Relaxed crystal structures

GaAl4 (I4/m), relaxed in r2SCAN:
{"group": "I4/m", "cell": {"a": 6.345, "c": 4.003}, "sites": [["Ga", "2a", 0, 0, 0], ["Al", "8h", 0.1987, 0.4011, 0]]}

GaAl4 (R-3m), relaxed in r2SCAN:
{"group": "R-3m", "cell": {"a": 2.845, "c": 34.536}, "sites": [["Ga", "3a", 0, 0, 0], ["Al", "6c", 0, 0, 0.2], ["Al", "6c", 0, 0, 0.4003]]}

GaAl4 (R-3m), relaxed in revTPSS:
{"group": "R-3m", "cell": {"a": 2.848, "c": 34.7}, "sites": [["Ga", "3a", 0, 0, 0], ["Al", "6c", 0, 0, 0.2], ["Al", "6c", 0, 0, 0.4002]]}

Al4Si (R-3m), relaxed in r2SCAN:
{"group": "R-3m", "cell": {"a": 2.807, "c": 34.018}, "sites": [["Si", "3a", 0, 0, 0], ["Al", "6c", 0, 0, 0.2009], ["Al", "6c", 0, 0, 0.3981]]}

GaAl4 (I4/mmm), relaxed in r2SCAN:
{"group": "I4/mmm", "cell": {"a": 2.865, "c": 19.672}, "sites": [["Ga", "2a", 0, 0, 0], ["Al", "4e", 0, 0, 0.2004], ["Al", "4e", 0, 0, 0.3984]]}

MgAl4 (I4/mmm), relaxed in r2SCAN:
{"group": "I4/mmm", "cell": {"a": 2.876, "c": 20.572}, "sites": [["Mg", "2a", 0, 0, 0], ["Al", "4e", 0, 0, 0.2023], ["Al", "4e", 0, 0, 0.3934]]}

CuAl4 (I4/mmm), relaxed in r2SCAN:
{"group": "I4/mmm", "cell": {"a": 2.809, "c": 18.786}, "sites": [["Cu", "2a", 0, 0, 0], ["Al", "4e", 0, 0, 0.1964], ["Al", "4e", 0, 0, 0.4117]]}

Al4Ge (R-3m), relaxed in r2SCAN:
{"group": "R-3m", "cell": {"a": 2.872, "c": 34.48}, "sites": [["Ge", "3a", 0, 0, 0], ["Al", "6c", 0, 0, 0.1998], ["Al", "6c", 0, 0, 0.4011]]}

GaAl4 (R-3m), relaxed in r2SCAN:
{"group": "R-3m", "cell": {"a": 2.84, "c": 69.704}, "sites": [["Ga", "6c", 0, 0, 0.3509], ["Al", "6c", 0, 0, 0.0512], ["Al", "6c", 0, 0, 0.2491], ["Al", "6c", 0, 0, 0.4506], ["Al", "6c", 0, 0, 0.1502]]}

GaAl4 (P-3m1), relaxed in r2SCAN:
{"group": "P-3m1", "cell": {"a": 2.837, "c": 23.329}, "sites": [["Ga", "2c", 0, 0, 0.0565], ["Al", "2d", "1/3", "2/3", 0.1553], ["Al", "2d", "1/3", "2/3", 0.7464], ["Al", "2c", 0, 0, 0.3522], ["Al", "2d", "1/3", "2/3", 0.4508]]}

GaAl4 (P-3m1), relaxed in revTPSS:
{"group": "P-3m1", "cell": {"a": 2.838, "c": 23.406}, "sites": [["Ga", "2c", 0, 0, 0.0559], ["Al", "2d", "1/3", "2/3", 0.1544], ["Al", "2d", "1/3", "2/3", 0.747], ["Al", "2c", 0, 0, 0.3518], ["Al", "2d", "1/3", "2/3", 0.4507]]}
